Trigonal RbPtO6I from first principles

This crystal was modelled from KPtO6I (P312; itself a constructed crystal) by replacing K by Rb, then rearranging the I and Pt atoms into a pattern of space group P-31m.

How was it computed?
VASP relaxed the cell in r2SCAN, with PBE PAW potentials (O, Rb_sv, I, Pt), a 520 eV cutoff, Gaussian smearing of 0.1 eV. A copy was also relaxed with PBEsol (VASP) and the machine-learned potential SevenNet-0.

Computing times, on virtual CPUs of a shared Intel Xeon server
Method | k-points | One run
r2SCAN (VASP) | 7×7×3 | not given
r2SCAN (GPAW) | 7×7×3 | 34 min on 8 CPUs
PBEsol (VASP) | 7×7×3 | not given
LAK (VASP) | 7×7×3 | not given
OFR2 (VASP) | 7×7×3 | not given
SevenNet-0 | n/a | under 1 s on 1 CPU
One run is the wall time to compute the 18-atom cell from scratch, at fixed geometry with those k-points, plus any analysis of its bands, orbitals and charges, which differs between methods.

A machine-learned potential finds that this structure, once disturbed, distorts and gains at least 72 meV per atom. The formation energy's elemental references include the I2 molecule. The density of states is a broadened average over interpolated bands, and can be 20% or more from the value at the Fermi level itself.

Where are the atoms?
The crystal is trigonal, P-31m (No. 162), with a = 5.417 Å, c = 12.411 Å. Its sites are O 6k (0, 0.3775, 0.0893), 6k (0, 0.3901, 0.5859); Rb 2e (0, 0, 0.2678); I 2c (1/3, 2/3, 0); Pt 2d (1/3, 2/3, 1/2).

What is known of its stability?
At 0 K, SevenNet-0 finds it unstable, with imaginary vibration at the zone centre (down to 409i cm⁻¹). In r2SCAN another ordering, of space group P312, lies 303 meV/atom lower.

What does the calculation predict?
Method | Formation energy (eV/atom) | Volume per atom (Å³) | Bulk modulus (GPa) | Density of states within 0.4 eV of E_F (states/eV per atom)
r2SCAN | −0.555 | 17.52 | n/a | 0.44
PBEsol | −0.636 | 17.39 | n/a | 0.49
SevenNet-0 | −0.583 | 17.73 | 47 | n/a

It has no band gap in r2SCAN, and the states at the Fermi level are mainly O p and Pt d. In GPAW, r2SCAN gives a formation energy of −0.435 eV/atom.